Relaxed structures from a DFT study of the reaction O-H* + Sn(NMe2)4 → O-Sn(NMe2)3* + HNMe2 (first ligand exchange) on hydroxylated monoclinic HfO2(-111), with 2.3 terminal OH and 2.3 bridging OH per nm²

They can include metastable forms and reference structures, such as a clean host or a free molecule. Learned potentials proposed many of the starting structures, and made any amorphous part.

A slab (C8H36Hf36N4O78Sn), relaxed in r2SCAN+rVV10 with the first 45 atoms held:
163
Lattice="11.8704 0 0 -4.9449 11.0328 0 0 0 32.5" pbc="T T F"
H 5.751 0.775 6.004
H 0.148 4.439 6
H 6.411 8.122 6.001
O 6.536 0.742 6.556
O 0.933 4.409 6.553
O 7.196 8.091 6.554
H 7.313 2.317 6.789
H 1.708 5.995 6.787
H -3.897 9.674 6.787
O 7.827 3.063 7.194
O 2.221 6.74 7.193
O -3.384 10.418 7.194
O 10.59 0.437 7.717
O 4.985 4.115 7.717
O -0.62 7.793 7.717
O 4.18 0.523 7.891
O -1.425 4.201 7.891
O 4.84 7.878 7.891
O 1.743 1.992 8.309
Hf 9.5 2.307 8.263
O 8.008 5.67 8.308
Hf 3.895 5.984 8.263
O 2.403 9.348 8.307
Hf -1.71 9.662 8.263
Hf 6.26 0.164 8.485
O 8.253 0.694 8.528
Hf 3.756 2.563 8.468
Hf 0.655 3.841 8.484
O 2.648 4.372 8.528
Hf -1.849 6.241 8.467
Hf 6.92 7.519 8.484
O -2.957 8.05 8.527
Hf 4.416 9.918 8.467
Hf 0.508 0.409 8.787
Hf 6.774 4.087 8.787
Hf 1.168 7.764 8.787
O 5.817 2.115 9.188
O 0.213 5.793 9.187
O 6.478 9.47 9.187
O -0.555 2.245 9.378
O 5.71 5.923 9.378
O 0.105 9.6 9.378
O 8.502 3.201 9.729
O 2.897 6.879 9.728
O -2.708 10.556 9.728
O 3.7 2.759 10.428
O -1.902 6.45 10.431
O 4.361 10.131 10.446
O 6.625 0.138 10.803
O 1.007 3.831 10.778
O 7.267 7.523 10.803
O 0.204 0.293 10.943
O 6.468 3.977 10.946
O 0.869 7.658 10.937
Hf 5.504 1.97 11.293
Hf -0.113 5.655 11.288
Hf 6.128 9.349 11.33
Hf -0.27 2.276 11.536
Hf 0.394 9.634 11.544
O 4.226 0.411 11.611
O -1.383 4.093 11.601
Hf 5.994 5.969 11.581
O 4.876 7.765 11.603
O 9.633 1.672 11.685
Hf 8.51 3.491 11.741
O 4.022 5.36 11.687
O -1.597 9.041 11.664
Hf -2.696 10.855 11.74
Hf 2.915 7.173 11.757
Hf 8.394 0.098 12.034
Hf 2.758 3.795 11.963
Hf -2.852 7.476 11.972
O 1.77 1.797 12.334
O 8.042 5.482 12.322
O 2.427 9.145 12.371
O 7.245 1.942 12.503
O 1.631 5.633 12.503
O -3.983 9.314 12.546
O 4.538 2.999 12.82
O -1.05 6.695 12.832
O 5.201 10.297 12.927
O -0.284 2.55 13.554
O 6.001 6.266 13.617
O 0.348 9.847 13.581
O 8.803 3.524 13.889
O 3.208 7.189 13.947
O -2.39 10.887 13.899
O 2.418 3.654 14.055
O -3.165 7.354 14.076
O 3.077 11.021 14.134
Hf 1.468 1.701 14.478
Hf 7.734 5.355 14.46
Hf 2.128 9.026 14.496
O 5.573 1.368 14.673
O -0.01 5.083 14.701
Hf -3.622 9.311 14.737
Hf 7.572 1.944 14.773
Hf 4.485 3.198 14.778
Hf 1.989 5.602 14.767
Hf -1.106 6.883 14.789
O 0.245 0.123 14.9
O 6.486 3.76 14.917
Hf -1.268 3.484 15.004
O 0.898 7.449 15.033
O 6.297 8.749 15.017
Hf 5.146 10.596 15.004
Hf -0.606 10.83 15.026
Hf 4.989 7.137 15.204
O 4.034 5.199 15.387
O -1.607 8.928 15.443
O 9.622 1.627 15.453
O -2.33 5.327 15.541
O 3.885 9.005 15.539
O 3.254 1.66 15.574
O 0.426 2.749 16.049
O 6.809 6.287 16.042
O 1.067 10.082 16.114
H 0.933 3.526 16.433
H 1.542 10.872 16.474
O 7.135 1.498 16.715
O 1.647 4.981 16.706
O -3.781 9.256 16.9
H 7.199 6.318 16.978
H 2.43 4.837 17.242
H -2.421 7.249 17.228
H -2.905 9.045 17.242
H 7.877 1.522 17.322
H 0.607 0.352 17.434
N 5.596 10.482 17.394
H 11.124 1.458 17.584
N 4.769 7.218 17.592
H 3.183 8.641 17.598
H 3.474 10.411 17.633
H 4.175 5.213 17.738
H 2.674 6.965 17.684
C 11.498 0.48 17.879
H 5.88 5.436 18.042
C 3.429 7.683 18.025
Sn 6.459 8.573 18.091
C 4.358 10.775 18.148
C 4.904 5.876 18.207
H 9.221 0.828 18.256
C -2.66 6.987 18.256
H -2.192 6.013 18.441
N 7.77 6.881 18.449
H -2.178 7.712 18.934
H 11.576 0.446 18.971
H 3.353 7.73 19.117
H 4.389 10.374 19.167
H 4.693 5.913 19.28
H 7.823 5.22 19.75
C 7.558 6.286 19.767
H -3.465 9.976 19.807
N 6.453 9.23 20.05
H 6.525 6.366 20.092
H 8.177 6.765 20.537
H 4.606 8.423 20.645
C -4.146 9.645 20.596
C 5.549 8.767 21.074
H -3.635 8.853 21.169
H -4.279 10.498 21.28
H 5.96 7.939 21.678
H 5.309 9.581 21.775

A slab (C8H36Hf36N4O78Sn), relaxed in r2SCAN+rVV10 with the first 45 atoms held:
163
Lattice="11.8704 0 0 -4.9449 11.0328 0 0 0 32.5" pbc="T T F"
H 5.751 0.775 6.004
H 0.148 4.439 6
H 6.411 8.122 6.001
O 6.536 0.742 6.556
O 0.933 4.409 6.553
O 7.196 8.091 6.554
H 7.313 2.317 6.789
H 1.708 5.995 6.787
H -3.897 9.674 6.787
O 7.827 3.063 7.194
O 2.221 6.74 7.193
O -3.384 10.418 7.194
O 10.59 0.437 7.717
O 4.985 4.115 7.717
O -0.62 7.793 7.717
O 4.18 0.523 7.891
O -1.425 4.201 7.891
O 4.84 7.878 7.891
O 1.743 1.992 8.309
Hf 9.5 2.307 8.263
O 8.008 5.67 8.308
Hf 3.895 5.984 8.263
O 2.403 9.348 8.307
Hf -1.71 9.662 8.263
Hf 6.26 0.164 8.485
O 8.253 0.694 8.528
Hf 3.756 2.563 8.468
Hf 0.655 3.841 8.484
O 2.648 4.372 8.528
Hf -1.849 6.241 8.467
Hf 6.92 7.519 8.484
O -2.957 8.05 8.527
Hf 4.416 9.918 8.467
Hf 0.508 0.409 8.787
Hf 6.774 4.087 8.787
Hf 1.168 7.764 8.787
O 5.817 2.115 9.188
O 0.213 5.793 9.187
O 6.478 9.47 9.187
O -0.555 2.245 9.378
O 5.71 5.923 9.378
O 0.105 9.6 9.378
O 8.502 3.201 9.729
O 2.897 6.879 9.728
O -2.708 10.556 9.728
O 3.7 2.763 10.429
O -1.902 6.447 10.43
O 4.361 10.133 10.446
O 6.625 0.141 10.803
O 1.01 3.83 10.779
O 7.266 7.522 10.801
O 0.204 0.294 10.942
O 6.467 3.976 10.947
O 0.869 7.658 10.938
Hf 5.503 1.972 11.294
Hf -0.11 5.653 11.286
Hf 6.126 9.35 11.331
Hf -0.27 2.275 11.536
Hf 0.395 9.635 11.543
O 4.225 0.41 11.609
O -1.38 4.092 11.602
Hf 5.993 5.969 11.581
O 4.874 7.765 11.601
O 9.634 1.673 11.685
Hf 8.51 3.492 11.741
O 4.02 5.361 11.691
O -1.596 9.038 11.663
Hf -2.696 10.851 11.739
Hf 2.913 7.173 11.757
Hf 8.395 0.1 12.034
Hf 2.758 3.796 11.97
Hf -2.854 7.474 11.968
O 1.772 1.794 12.334
O 8.043 5.48 12.321
O 2.427 9.148 12.37
O 7.246 1.944 12.505
O 1.628 5.633 12.508
O -3.983 9.312 12.543
O 4.533 2.995 12.826
O -1.049 6.689 12.829
O 5.203 10.302 12.925
O -0.279 2.549 13.559
O 6.008 6.272 13.611
O 0.347 9.847 13.581
O 8.809 3.525 13.891
O 3.202 7.199 13.947
O -2.389 10.88 13.896
O 2.406 3.648 14.067
O -3.164 7.354 14.071
O 3.082 11.025 14.135
Hf 1.478 1.689 14.47
Hf 7.729 5.357 14.462
Hf 2.126 9.03 14.496
O 5.578 1.364 14.677
O -0.009 5.086 14.737
Hf -3.624 9.306 14.737
Hf 7.574 1.944 14.777
Hf 4.484 3.197 14.785
Hf 2.006 5.606 14.773
Hf -1.108 6.889 14.78
O 0.249 0.121 14.906
O 6.49 3.757 14.918
Hf -1.269 3.484 15.001
O 0.894 7.451 15.035
O 6.292 8.749 14.999
Hf 5.149 10.594 15.006
Hf -0.604 10.829 15.029
Hf 4.984 7.14 15.202
O 4.047 5.191 15.334
O -1.608 8.924 15.447
O 9.631 1.632 15.461
O -2.331 5.331 15.543
O 3.885 9.011 15.536
O 3.254 1.649 15.571
O 6.801 6.29 16.039
O 0.449 2.751 16.061
O 1.066 10.08 16.116
H 1.01 3.463 16.445
H 1.543 10.871 16.477
O 7.143 1.485 16.716
O 1.782 5.128 16.759
O -3.795 9.203 16.895
H 7.175 6.293 16.987
H 0.959 5.405 17.173
H -2.917 9.001 17.239
H 7.883 1.507 17.326
H -2.435 7.19 17.257
H 0.636 0.306 17.431
N 5.609 10.469 17.394
H 11.172 1.435 17.582
N 4.737 7.214 17.572
H 3.172 8.664 17.578
H 3.995 5.266 17.745
H 3.489 10.425 17.652
H 2.662 6.988 17.756
C 11.53 0.45 17.876
H 5.752 5.354 17.942
C 3.421 7.721 18.038
Sn 6.438 8.536 18.09
H 9.256 0.844 18.243
C 4.814 5.851 18.166
C 4.381 10.788 18.152
C -2.694 6.936 18.283
N 7.735 6.827 18.447
H -2.229 5.961 18.484
H 11.608 0.416 18.968
H -2.225 7.664 18.966
H 3.393 7.818 19.129
H 4.417 10.403 19.177
H 4.671 5.895 19.251
H 7.771 5.154 19.731
C 7.496 6.217 19.754
H -3.455 9.928 19.772
N 6.459 9.202 20.047
H 6.454 6.283 20.051
H 8.091 6.694 20.545
C -4.124 9.597 20.572
H 4.615 8.416 20.678
C 5.573 8.741 21.088
H -3.611 8.793 21.127
H -4.234 10.445 21.266
H 5.985 7.902 21.674
H 5.362 9.554 21.801

A slab (C8H36Hf36N4O78Sn), relaxed in r2SCAN+rVV10 with the first 45 atoms held:
163
Lattice="11.8704 0 0 -4.9449 11.0328 0 0 0 32.5" pbc="T T F"
H 5.751 0.775 6.004
H 0.148 4.439 6
H 6.411 8.122 6.001
O 6.536 0.742 6.556
O 0.933 4.409 6.553
O 7.196 8.091 6.554
H 7.313 2.317 6.789
H 1.708 5.995 6.787
H -3.897 9.674 6.787
O 7.827 3.063 7.194
O 2.221 6.74 7.193
O -3.384 10.418 7.194
O 10.59 0.437 7.717
O 4.985 4.115 7.717
O -0.62 7.793 7.717
O 4.18 0.523 7.891
O -1.425 4.201 7.891
O 4.84 7.878 7.891
O 1.743 1.992 8.309
Hf 9.5 2.307 8.263
O 8.008 5.67 8.308
Hf 3.895 5.984 8.263
O 2.403 9.348 8.307
Hf -1.71 9.662 8.263
Hf 6.26 0.164 8.485
O 8.253 0.694 8.528
Hf 3.756 2.563 8.468
Hf 0.655 3.841 8.484
O 2.648 4.372 8.528
Hf -1.849 6.241 8.467
Hf 6.92 7.519 8.484
O -2.957 8.05 8.527
Hf 4.416 9.918 8.467
Hf 0.508 0.409 8.787
Hf 6.774 4.087 8.787
Hf 1.168 7.764 8.787
O 5.817 2.115 9.188
O 0.213 5.793 9.187
O 6.478 9.47 9.187
O -0.555 2.245 9.378
O 5.71 5.923 9.378
O 0.105 9.6 9.378
O 8.502 3.201 9.729
O 2.897 6.879 9.728
O -2.708 10.556 9.728
O 3.699 2.763 10.429
O -1.901 6.447 10.43
O 4.361 10.132 10.446
O 6.625 0.141 10.803
O 1.01 3.83 10.779
O 7.266 7.522 10.801
O 0.204 0.294 10.942
O 6.467 3.976 10.947
O 0.87 7.658 10.938
Hf 5.502 1.972 11.294
Hf -0.109 5.653 11.286
Hf 6.127 9.349 11.33
Hf -0.27 2.275 11.537
Hf 0.396 9.635 11.544
O 4.226 0.41 11.61
O -1.38 4.092 11.603
Hf 5.993 5.969 11.582
O 4.874 7.766 11.601
O 9.634 1.673 11.685
Hf 8.51 3.491 11.74
O 4.02 5.361 11.69
O -1.595 9.038 11.663
Hf -2.696 10.852 11.738
Hf 2.912 7.173 11.758
Hf 8.395 0.1 12.033
Hf 2.757 3.796 11.971
Hf -2.853 7.474 11.967
O 1.772 1.795 12.335
O 8.044 5.48 12.319
O 2.428 9.148 12.371
O 7.246 1.944 12.504
O 1.628 5.632 12.509
O -3.982 9.313 12.541
O 4.532 2.996 12.825
O -1.048 6.688 12.83
O 5.204 10.306 12.923
O -0.278 2.549 13.56
O 6.008 6.272 13.611
O 0.347 9.845 13.582
O 8.809 3.523 13.889
O 3.202 7.199 13.948
O -2.39 10.88 13.896
O 2.406 3.648 14.07
O -3.163 7.353 14.069
O 3.082 11.025 14.136
Hf 1.479 1.688 14.472
Hf 7.73 5.357 14.458
Hf 2.127 9.029 14.497
O 5.576 1.364 14.669
O -0.007 5.086 14.744
Hf -3.626 9.304 14.737
Hf 7.573 1.945 14.774
Hf 4.485 3.197 14.785
Hf 2.008 5.606 14.777
Hf -1.107 6.888 14.78
O 0.25 0.122 14.908
O 6.489 3.76 14.909
Hf -1.269 3.482 15.002
O 0.894 7.453 15.035
O 6.289 8.748 14.982
Hf 5.152 10.593 15.001
Hf -0.605 10.829 15.027
Hf 4.984 7.14 15.203
O 4.05 5.191 15.336
O -1.609 8.925 15.447
O 9.628 1.632 15.463
O -2.331 5.327 15.537
O 3.885 9.009 15.539
O 3.255 1.648 15.572
O 6.807 6.295 16.038
O 0.445 2.745 16.068
O 1.066 10.084 16.118
H 1.006 3.456 16.451
H 1.534 10.878 16.478
O 7.118 1.518 16.715
O 1.789 5.14 16.765
O -3.808 9.191 16.889
H 7.167 6.302 16.984
H 0.965 5.414 17.178
H -2.476 7.205 17.222
H -2.931 9.015 17.247
H 7.846 1.563 17.337
N 5.609 10.468 17.383
H 0.644 0.273 17.492
H 3.479 10.489 17.496
H 11.197 1.423 17.634
N 4.751 7.21 17.573
H 3.209 8.683 17.636
H 3.999 5.27 17.779
H 2.673 7.012 17.791
C 11.527 0.424 17.913
H 5.762 5.344 17.92
C 3.451 7.727 18.072
Sn 6.433 8.532 18.111
C 4.345 10.809 18.068
H 9.25 0.864 18.183
C 4.837 5.849 18.171
C -2.697 6.893 18.24
H -2.281 5.883 18.348
N 7.739 6.851 18.479
H -2.148 7.543 18.943
H 11.584 0.366 19.007
H 4.276 10.394 19.075
H 3.45 7.798 19.166
H 4.734 5.9 19.259
H 7.768 5.125 19.687
C 7.537 6.196 19.77
H -3.304 9.08 19.951
H 6.518 6.303 20.126
N 6.47 9.022 20.113
H 8.191 6.618 20.546
C -4.103 9.41 20.62
H 4.447 9.043 20.692
H -3.996 10.501 20.744
C 5.416 9.433 21.006
H 5.323 10.529 21.11
H -3.914 8.952 21.603
H 5.611 9.037 22.015

A slab (C8H36Hf36N4O78Sn), relaxed in r2SCAN+rVV10 with the first 45 atoms held:
163
Lattice="11.8704 0 0 -4.9449 11.0328 0 0 0 32.5" pbc="T T F"
H 5.751 0.775 6.004
H 0.148 4.439 6
H 6.411 8.122 6.001
O 6.536 0.742 6.556
O 0.933 4.409 6.553
O 7.196 8.091 6.554
H 7.313 2.317 6.789
H 1.708 5.995 6.787
H -3.897 9.674 6.787
O 7.827 3.063 7.194
O 2.221 6.74 7.193
O -3.384 10.418 7.194
O 10.59 0.437 7.717
O 4.985 4.115 7.717
O -0.62 7.793 7.717
O 4.18 0.523 7.891
O -1.425 4.201 7.891
O 4.84 7.878 7.891
O 1.743 1.992 8.309
Hf 9.5 2.307 8.263
O 8.008 5.67 8.308
Hf 3.895 5.984 8.263
O 2.403 9.348 8.307
Hf -1.71 9.662 8.263
Hf 6.26 0.164 8.485
O 8.253 0.694 8.528
Hf 3.756 2.563 8.468
Hf 0.655 3.841 8.484
O 2.648 4.372 8.528
Hf -1.849 6.241 8.467
Hf 6.92 7.519 8.484
O -2.957 8.05 8.527
Hf 4.416 9.918 8.467
Hf 0.508 0.409 8.787
Hf 6.774 4.087 8.787
Hf 1.168 7.764 8.787
O 5.817 2.116 9.188
O 0.213 5.793 9.187
O 6.478 9.47 9.187
O -0.556 2.245 9.378
O 5.71 5.923 9.378
O 0.104 9.6 9.378
O 8.502 3.201 9.728
O 2.897 6.879 9.728
O -2.708 10.556 9.728
O 3.694 2.786 10.448
O -1.889 6.45 10.435
O 4.375 10.148 10.419
O 6.6 0.182 10.78
O 1.035 3.84 10.817
O 7.287 7.507 10.796
O 0.21 0.305 10.937
O 6.462 3.981 10.948
O 0.856 7.639 10.959
Hf 5.473 1.995 11.313
Hf -0.097 5.647 11.291
Hf 6.159 9.335 11.283
Hf -0.262 2.292 11.536
O 4.879 7.774 11.53
O 4.209 0.406 11.57
O -1.385 4.091 11.559
Hf 5.982 5.964 11.581
Hf 0.383 9.653 11.572
O 9.634 1.703 11.699
O 4.011 5.349 11.697
Hf 2.915 7.188 11.719
O -1.577 9.013 11.728
Hf 8.507 3.511 11.756
Hf -2.685 10.846 11.765
Hf 8.356 0.149 11.939
Hf -2.85 7.447 11.981
Hf 2.791 3.765 12.056
O 2.431 9.194 12.26
O 1.752 1.777 12.371
O 8.024 5.474 12.354
O 7.217 1.972 12.52
O -3.97 9.314 12.52
O 1.646 5.62 12.586
O 5.205 10.361 12.807
O 4.516 2.914 12.921
O -1.082 6.55 12.87
O -0.245 2.67 13.571
O 5.987 6.282 13.589
O 0.393 9.975 13.599
O 3.277 7.301 13.788
O 8.807 3.542 13.92
O 8.037 0.034 14.02
O -2.349 10.895 13.971
O -3.177 7.331 14.071
O 2.401 3.616 14.187
Hf 2.171 9.082 14.386
Hf 1.46 1.683 14.51
Hf 7.687 5.381 14.5
Hf 2.068 5.738 14.714
O 0.885 7.511 14.727
O 6.236 8.759 14.747
Hf -3.641 9.261 14.748
Hf 7.58 1.942 14.778
Hf -1.094 6.886 14.809
Hf 5.165 10.601 14.755
O 0.247 0.079 14.969
O 5.553 1.379 14.986
Hf 4.464 3.2 14.973
O 6.499 3.764 14.99
Hf -1.237 3.495 15.066
O 4.094 5.193 15.13
Hf 4.898 7.198 15.129
O 0.132 5.157 15.154
Hf -0.591 10.752 15.243
O 9.678 1.617 15.385
O -1.548 8.852 15.438
O 3.942 9.152 15.521
O -2.345 5.337 15.552
O 3.1 1.56 15.837
O 1.253 9.949 16.037
O 0.374 2.636 16.064
O 6.619 6.381 16.114
O 2.959 6.875 16.367
H 1.781 10.686 16.427
H 7.138 7.161 16.47
O 7.482 1.269 16.726
H 2.533 7.658 16.734
O 7.934 8.584 16.68
H 0.783 2.425 16.991
H 8.377 1.21 17.077
H -3.103 8.338 17.086
N 4.395 3.393 17.435
H 0.726 0.034 17.453
H 2.498 4.366 17.486
H 6.116 4.583 17.462
H 3.886 5.436 17.614
N -0.743 10.803 17.737
H 6.419 2.869 17.814
C 3.502 4.468 17.916
H -2.656 9.896 17.92
C 5.735 3.7 17.981
H 11.288 0.999 18.106
Sn 3.389 1.681 18.13
H -1.275 8.803 18.117
H 6.175 0.412 18.228
C 0.456 0.686 18.282
N 1.304 1.881 18.322
C -1.656 9.809 18.329
H 0.938 9.704 18.366
C 0.503 10.692 18.53
H -0.144 3.277 18.913
H 5.678 3.939 19.047
H 3.422 4.445 19.012
H 0.482 0.107 19.213
C 0.779 2.828 19.307
H -1.711 9.925 19.419
H 1.487 3.628 19.512
H 0.28 10.803 19.595
H 5.828 2.231 20.082
N 3.765 1.787 20.171
H 0.531 2.349 20.26
H 1.938 0.837 20.612
C 5.044 2.025 20.806
C 2.858 1.153 21.1
H 5.37 1.148 21.389
H 5 2.874 21.507
H 3.307 0.256 21.561
H 2.579 1.827 21.927

A slab (C6H29Hf36N3O78Sn), relaxed in r2SCAN+rVV10 with the first 45 atoms held:
153
Lattice="11.8704 0 0 -4.9449 11.0328 0 0 0 32.5" pbc="T T F"
H 5.751 0.775 6.004
H 0.148 4.439 6
H 6.411 8.122 6.001
O 6.536 0.742 6.556
O 0.933 4.409 6.553
O 7.196 8.091 6.554
H 7.313 2.317 6.789
H 1.708 5.995 6.787
H -3.897 9.674 6.787
O 7.827 3.063 7.194
O 2.221 6.74 7.193
O -3.384 10.418 7.194
O 10.59 0.437 7.717
O 4.985 4.115 7.717
O -0.62 7.793 7.717
O 4.18 0.523 7.891
O -1.425 4.201 7.891
O 4.84 7.878 7.891
O 1.743 1.992 8.309
Hf 9.5 2.307 8.263
O 8.008 5.67 8.308
Hf 3.895 5.984 8.263
O 2.403 9.348 8.307
Hf -1.71 9.662 8.263
Hf 6.26 0.164 8.485
O 8.253 0.694 8.528
Hf 3.756 2.563 8.468
Hf 0.655 3.841 8.484
O 2.648 4.372 8.528
Hf -1.849 6.241 8.467
Hf 6.92 7.519 8.484
O -2.957 8.05 8.527
Hf 4.416 9.918 8.467
Hf 0.508 0.409 8.787
Hf 6.774 4.087 8.787
Hf 1.168 7.764 8.787
O 5.817 2.115 9.188
O 0.213 5.793 9.187
O 6.478 9.47 9.187
O -0.555 2.245 9.378
O 5.71 5.923 9.378
O 0.105 9.6 9.378
O 8.502 3.201 9.729
O 2.897 6.879 9.728
O -2.708 10.556 9.728
O 3.697 2.755 10.43
O -1.907 6.452 10.44
O 4.361 10.118 10.433
O 6.608 0.146 10.789
O 1.006 3.827 10.787
O 7.284 7.504 10.801
O 0.205 0.293 10.938
O 6.473 3.979 10.936
O 0.866 7.661 10.947
Hf 5.495 1.972 11.288
Hf -0.127 5.668 11.316
Hf 6.157 9.329 11.293
Hf -0.269 2.276 11.532
Hf 6.001 5.961 11.539
O 4.223 0.413 11.627
O -1.385 4.086 11.606
O 4.885 7.771 11.609
Hf 0.386 9.637 11.598
O 9.623 1.678 11.667
Hf 8.512 3.49 11.748
O 4.018 5.364 11.664
Hf 2.903 7.18 11.745
O -1.584 9.032 11.695
Hf -2.689 10.842 11.753
Hf 8.359 0.119 11.976
Hf 2.757 3.804 11.96
Hf -2.82 7.453 12.021
O 1.772 1.783 12.346
O 8.037 5.467 12.362
O 2.426 9.16 12.355
O 7.227 1.946 12.504
O 1.631 5.636 12.505
O -3.966 9.305 12.518
O 4.564 3.016 12.826
O 5.207 10.361 12.838
O -1.056 6.646 12.886
O -0.278 2.544 13.561
O 5.982 6.213 13.57
O 0.355 9.891 13.634
O 8.798 3.493 13.901
O 3.209 7.203 13.901
O 2.423 3.677 14.036
O -2.394 10.883 13.972
O -3.166 7.329 14.128
O 3.091 11.026 14.078
Hf 1.467 1.691 14.48
Hf 7.733 5.351 14.493
Hf 2.105 9.042 14.49
O 6.242 8.751 14.714
O 5.596 1.415 14.799
Hf 7.59 1.928 14.8
Hf 4.504 3.25 14.775
O 0.004 5.047 14.809
Hf 1.992 5.598 14.77
Hf -3.659 9.291 14.768
Hf 5.136 10.566 14.799
Hf -1.098 6.834 14.944
O 0.223 0.103 14.981
Hf -1.267 3.439 15.032
O 6.516 3.782 15.009
Hf 4.994 7.154 15.022
O 0.928 7.43 14.996
Hf -0.627 10.906 15.19
O 9.664 1.563 15.42
O 4.065 5.261 15.399
O 3.258 1.763 15.514
O 9.497 5.259 15.55
O -1.537 8.917 15.455
O 3.921 9.017 15.568
O 0.416 2.681 16.091
O 6.684 6.407 16.099
O 1.16 10.079 16.088
H 0.957 3.435 16.464
H 7.196 7.165 16.473
H 1.683 10.822 16.487
O 1.791 4.871 16.694
O -3.839 8.753 16.718
O 7.347 1.354 16.751
H 2.64 4.787 17.137
H 8.174 1.311 17.239
H 1.59 0.401 17.251
N -0.909 7.021 17.381
H 0.816 8.264 17.405
N -1.338 10.766 17.517
Sn -2.096 8.77 17.624
H 2.712 1.627 17.843
H 1.104 6.565 17.823
C 2.445 0.572 17.909
H -2.449 5.661 17.902
C 0.416 7.403 17.938
H -0.795 5.024 18.029
H 5.107 1.042 18.241
C -1.428 5.905 18.191
H 0.559 10.365 18.397
C 4.694 0.054 18.469
H 2.135 0.333 18.932
H 0.336 7.638 19.008
H 7.212 8.185 19.022
H -1.401 6.142 19.26
H 4.312 0.073 19.495
N -2.71 8.717 19.584
C 7.889 8.083 19.871
H 7.986 7.01 20.11
H -0.827 9.058 20.465
C -1.79 8.598 20.693
H 7.417 8.565 20.739
H -1.597 7.554 20.995
H -2.196 9.111 21.578

A slab (C6H29Hf36N3O78Sn), relaxed in r2SCAN+rVV10 with the first 45 atoms held:
153
Lattice="11.8704 0 0 -4.9449 11.0328 0 0 0 32.5" pbc="T T F"
H 5.751 0.775 6.004
H 0.148 4.439 6
H 6.411 8.122 6.001
O 6.536 0.742 6.556
O 0.933 4.409 6.553
O 7.196 8.091 6.554
H 7.313 2.317 6.789
H 1.708 5.995 6.787
H -3.897 9.674 6.787
O 7.827 3.063 7.194
O 2.221 6.74 7.193
O -3.384 10.418 7.194
O 10.59 0.437 7.717
O 4.985 4.115 7.717
O -0.62 7.793 7.717
O 4.18 0.523 7.891
O -1.425 4.201 7.891
O 4.84 7.878 7.891
O 1.743 1.992 8.309
Hf 9.5 2.307 8.263
O 8.008 5.67 8.308
Hf 3.895 5.984 8.263
O 2.403 9.348 8.307
Hf -1.71 9.662 8.263
Hf 6.26 0.164 8.485
O 8.253 0.694 8.528
Hf 3.756 2.563 8.468
Hf 0.655 3.841 8.484
O 2.648 4.372 8.528
Hf -1.849 6.241 8.467
Hf 6.92 7.519 8.484
O -2.957 8.05 8.527
Hf 4.416 9.918 8.467
Hf 0.508 0.409 8.787
Hf 6.774 4.087 8.787
Hf 1.168 7.764 8.787
O 5.817 2.115 9.188
O 0.213 5.793 9.187
O 6.478 9.47 9.187
O -0.555 2.245 9.378
O 5.71 5.923 9.378
O 0.105 9.6 9.378
O 8.502 3.201 9.729
O 2.897 6.879 9.728
O -2.708 10.556 9.728
O 3.697 2.755 10.43
O -1.906 6.452 10.44
O 4.36 10.118 10.432
O 6.607 0.146 10.79
O 1.006 3.827 10.788
O 7.284 7.504 10.8
O 0.206 0.294 10.938
O 6.473 3.979 10.936
O 0.865 7.66 10.948
Hf 5.494 1.972 11.288
Hf -0.126 5.667 11.315
Hf 6.157 9.329 11.293
Hf -0.269 2.276 11.533
Hf 6.001 5.96 11.539
O 4.223 0.413 11.627
O -1.385 4.086 11.606
O 4.885 7.771 11.609
Hf 0.385 9.637 11.598
O 9.623 1.679 11.668
Hf 8.511 3.491 11.748
O 4.018 5.364 11.664
Hf 2.903 7.18 11.744
O -1.584 9.031 11.695
Hf -2.689 10.843 11.753
Hf 8.359 0.12 11.975
Hf 2.757 3.803 11.96
Hf -2.821 7.453 12.019
O 1.771 1.783 12.347
O 8.037 5.467 12.361
O 2.427 9.16 12.354
O 7.227 1.947 12.504
O 1.63 5.635 12.506
O -3.966 9.306 12.515
O 4.563 3.014 12.827
O 5.207 10.363 12.836
O -1.056 6.645 12.888
O -0.279 2.545 13.563
O 5.982 6.211 13.57
O 0.355 9.889 13.634
O 8.799 3.495 13.903
O 3.209 7.202 13.9
O 2.423 3.676 14.037
O -2.393 10.883 13.973
O -3.167 7.328 14.125
O 3.091 11.027 14.076
Hf 1.467 1.691 14.481
Hf 7.734 5.352 14.495
Hf 2.105 9.042 14.488
O 6.24 8.751 14.705
O 5.594 1.415 14.798
Hf 7.59 1.928 14.8
Hf 4.503 3.248 14.776
O 0.004 5.048 14.814
Hf 1.993 5.597 14.769
Hf -3.659 9.291 14.761
Hf 5.135 10.566 14.797
Hf -1.098 6.836 14.941
O 0.223 0.103 14.981
Hf -1.267 3.44 15.035
O 6.516 3.781 15.008
Hf 4.995 7.155 15.02
O 0.929 7.429 14.996
Hf -0.626 10.905 15.194
O 9.663 1.564 15.42
O 4.065 5.261 15.398
O 3.256 1.761 15.52
O -1.539 8.911 15.455
O 9.498 5.264 15.556
O 3.922 9.017 15.567
O 0.417 2.68 16.094
O 6.682 6.407 16.097
O 1.166 10.083 16.083
H 0.958 3.433 16.465
H 7.193 7.162 16.476
H 1.688 10.829 16.48
O 1.793 4.87 16.694
O -3.846 8.753 16.705
O 7.343 1.351 16.75
H 2.642 4.789 17.137
H 8.168 1.309 17.242
H 1.611 0.401 17.283
N -0.899 7.042 17.412
H 0.81 8.307 17.39
N -1.316 10.756 17.519
Sn -2.111 8.758 17.625
H 1.134 6.603 17.759
C 2.475 0.559 17.932
H 2.741 1.616 17.882
H -2.393 5.638 17.948
C 0.443 7.43 17.921
H -0.718 5.04 18.014
C -1.371 5.899 18.214
H 5.093 1.008 18.351
H 0.591 10.334 18.361
C -0.237 11.025 18.494
H 2.177 0.315 18.959
H 0.411 7.64 18.998
H 7.103 8.946 18.953
H -1.328 6.115 19.287
N -2.79 8.59 19.545
H -0.615 10.943 19.519
C 7.711 8.94 19.858
H -4.242 9.931 20.336
H -0.903 8.387 20.456
H 7.279 8.209 20.556
C -1.938 8.623 20.71
H -1.941 9.606 21.213
H -2.269 7.884 21.456
